Relaxed structures: P63/mmc Mg(0001) on Cmce BaSiN2(010)

10 cells of Mg(0001) on 2 of BaSiN2(010), with [1-100] along [100]; the film is strained by +2.9% and −3.6% in the plane and +0.1% along its normal. The learned potential PET-MAD placed the film on the substrate, for up to three pairs of terminations. DFT then relaxed up to 6 Å on each side of the interface, with the rest of the substrate held and the rest of the film rigid, and the same atoms of each slab alone.

The interface (Ba32Mg50N64Si32), relaxed in r2SCAN+rVV10:
178
Lattice="5.5994 0 0 0 15.1482 0 0 0 50.4" pbc="T T F"
Ba 2.805 0.371 7.658
Ba 0.004 3.434 7.651
Ba 2.805 7.945 7.658
Ba 0.004 11.008 7.651
N 0 0.67 8.366
N 2.801 3.132 8.367
N 0 8.244 8.366
N 2.801 10.707 8.367
N 1.401 5.685 8.454
N 4.201 5.689 8.45
N 1.401 13.259 8.454
N 4.201 13.263 8.45
Si 2.802 4.818 8.932
Si 0.002 6.558 8.932
Si 2.802 12.392 8.932
Si 0.002 14.132 8.932
Si 0.003 1.087 10.092
Si 2.803 2.716 10.094
Si 0.003 8.661 10.092
Si 2.803 10.29 10.094
N 1.403 1.901 10.656
N 4.201 1.9 10.657
N 2.803 4.391 10.665
N 0.002 6.987 10.662
N 1.403 9.476 10.656
N 4.201 9.474 10.657
N 2.803 11.966 10.665
N 0.002 14.561 10.662
Ba 0.001 4.317 11.388
Ba 2.803 7.06 11.385
Ba 0.001 11.891 11.388
Ba 2.803 14.634 11.385
Ba 0 0.492 13.334
Ba 2.8 3.295 13.334
Ba 0 8.066 13.334
Ba 2.8 10.869 13.334
N 2.8 0.611 14.05
N 0 3.176 14.05
N 2.8 8.185 14.05
N 0 10.75 14.05
N 1.4 5.681 14.1
N 4.2 5.681 14.1
N 1.4 13.255 14.1
N 4.2 13.255 14.1
Si 0 4.85 14.644
Si 2.8 6.511 14.644
Si 0 12.424 14.644
Si 2.8 14.085 14.644
Si 2.8 1.063 15.765
Si 0 2.724 15.765
Si 2.8 8.637 15.765
Si 0 10.298 15.765
N 1.4 1.894 16.31
N 4.2 1.894 16.31
N 1.4 9.468 16.31
N 4.2 9.468 16.31
N 0 4.398 16.36
N 2.8 6.963 16.36
N 0 11.972 16.36
N 2.8 14.537 16.36
Ba 2.8 4.279 17.075
Ba 0 7.082 17.075
Ba 2.8 11.853 17.075
Ba 0 14.656 17.075
Ba 2.8 0.492 19.02
Ba 0 3.295 19.02
Ba 2.8 8.066 19.02
Ba 0 10.869 19.02
N 0 0.611 19.735
N 2.8 3.176 19.735
N 0 8.185 19.735
N 2.8 10.75 19.735
N 1.4 5.681 19.785
N 4.2 5.681 19.785
N 1.4 13.255 19.785
N 4.2 13.255 19.785
Si 2.8 4.85 20.33
Si 0 6.511 20.33
Si 2.8 12.424 20.33
Si 0 14.085 20.33
Si 0 1.063 21.451
Si 2.8 2.724 21.451
Si 0 8.637 21.451
Si 2.8 10.298 21.451
N 1.4 1.894 21.995
N 4.2 1.894 21.995
N 2.8 4.398 22.045
N 0 6.963 22.045
N 1.4 9.468 21.995
N 4.2 9.468 21.995
N 2.8 11.972 22.045
N 0 14.537 22.045
Ba 0 4.279 22.761
Ba 2.8 7.082 22.761
Ba 0 11.853 22.761
Ba 2.8 14.656 22.761
Ba 0.002 0.523 24.724
Ba 2.799 3.26 24.723
Ba 5.599 8.097 24.724
Ba 2.802 10.834 24.723
N 2.805 0.579 25.413
N 5.598 3.203 25.413
N 1.399 5.678 25.416
N 4.199 5.677 25.416
N 2.798 8.153 25.413
N 0.006 10.777 25.413
N 1.402 13.254 25.415
N 4.202 13.25 25.415
Si 5.599 4.875 25.999
Si 2.799 6.48 25.998
Si 0.003 12.45 25.998
Si 2.803 14.054 25.998
Si 2.804 1.012 27.154
Si 0.002 2.769 27.155
Si 2.802 8.586 27.154
Si 0.004 10.344 27.154
N 1.403 1.891 27.584
N 4.203 1.889 27.593
N 1.404 9.466 27.593
N 4.204 9.464 27.584
N 0 4.446 27.711
N 2.8 6.909 27.71
N 0.003 12.021 27.711
N 2.803 14.483 27.71
Ba 2.802 4.151 28.499
Ba 0.003 7.204 28.499
Ba 2.805 11.726 28.499
Ba 0.004 14.777 28.499
Mg 4.262 1.896 32.196
Mg 1.462 9.468 32.196
Mg 1.463 0.382 32.277
Mg 1.459 3.408 32.29
Mg 4.267 4.928 32.297
Mg 1.467 6.436 32.297
Mg 4.259 7.956 32.289
Mg 4.263 10.982 32.278
Mg 1.443 12.503 32.307
Mg 4.243 14.009 32.307
Mg 5.277 0.384 34.895
Mg 2.489 1.894 34.886
Mg 5.278 3.405 34.889
Mg 2.477 4.926 34.91
Mg 5.277 6.438 34.91
Mg 2.478 7.959 34.889
Mg 5.288 9.47 34.886
Mg 2.477 10.979 34.895
Mg 5.27 12.499 34.909
Mg 2.47 14.012 34.909
Mg 1.454 0.38 37.456
Mg 4.253 1.895 37.456
Mg 1.454 3.41 37.456
Mg 4.253 4.925 37.456
Mg 1.454 6.439 37.456
Mg 4.253 7.954 37.456
Mg 1.454 9.469 37.456
Mg 4.253 10.984 37.456
Mg 1.454 12.499 37.456
Mg 4.253 14.014 37.456
Mg 5.262 0.376 40.053
Mg 2.462 1.891 40.053
Mg 5.262 3.405 40.053
Mg 2.462 4.92 40.053
Mg 5.262 6.435 40.053
Mg 2.462 7.95 40.053
Mg 5.262 9.465 40.053
Mg 2.462 10.979 40.053
Mg 5.262 12.494 40.053
Mg 2.462 14.009 40.053
Mg 1.454 0.381 42.67
Mg 4.253 1.896 42.67
Mg 1.454 3.411 42.67
Mg 4.253 4.926 42.67
Mg 1.454 6.441 42.67
Mg 4.253 7.955 42.67
Mg 1.454 9.47 42.67
Mg 4.253 10.985 42.67
Mg 1.454 12.5 42.67
Mg 4.253 14.015 42.67

The strained slab of P63/mmc Mg(0001) alone (Mg50), relaxed in r2SCAN+rVV10:
50
Lattice="5.5994 0 0 0 15.1482 0 0 0 24" pbc="T T F"
Mg 1.458 0.382 6.79
Mg 4.26 1.898 6.788
Mg 1.458 3.413 6.789
Mg 4.256 4.927 6.794
Mg 1.457 6.443 6.794
Mg 4.258 7.958 6.79
Mg 1.46 9.472 6.788
Mg 4.258 10.987 6.788
Mg 1.456 12.501 6.795
Mg 4.255 14.017 6.796
Mg 5.282 0.379 9.407
Mg 2.486 1.892 9.404
Mg 5.283 3.407 9.407
Mg 2.481 4.923 9.41
Mg 5.28 6.437 9.41
Mg 2.482 7.952 9.408
Mg 5.285 9.466 9.406
Mg 2.483 10.981 9.406
Mg 5.279 12.496 9.41
Mg 2.48 14.012 9.411
Mg 1.458 0.379 11.999
Mg 4.258 1.894 11.999
Mg 1.458 3.409 11.999
Mg 4.258 4.924 11.999
Mg 1.458 6.439 11.999
Mg 4.258 7.953 11.999
Mg 1.458 9.468 11.999
Mg 4.258 10.983 11.999
Mg 1.458 12.498 11.999
Mg 4.258 14.013 11.999
Mg 5.266 0.375 14.595
Mg 2.467 1.89 14.595
Mg 5.266 3.404 14.595
Mg 2.467 4.919 14.595
Mg 5.266 6.434 14.595
Mg 2.467 7.949 14.595
Mg 5.266 9.464 14.595
Mg 2.467 10.979 14.595
Mg 5.266 12.493 14.595
Mg 2.467 14.008 14.595
Mg 1.458 0.38 17.212
Mg 4.258 1.895 17.212
Mg 1.458 3.41 17.212
Mg 4.258 4.925 17.212
Mg 1.458 6.44 17.212
Mg 4.258 7.955 17.212
Mg 1.458 9.469 17.212
Mg 4.258 10.984 17.212
Mg 1.458 12.499 17.212
Mg 4.258 14.014 17.212
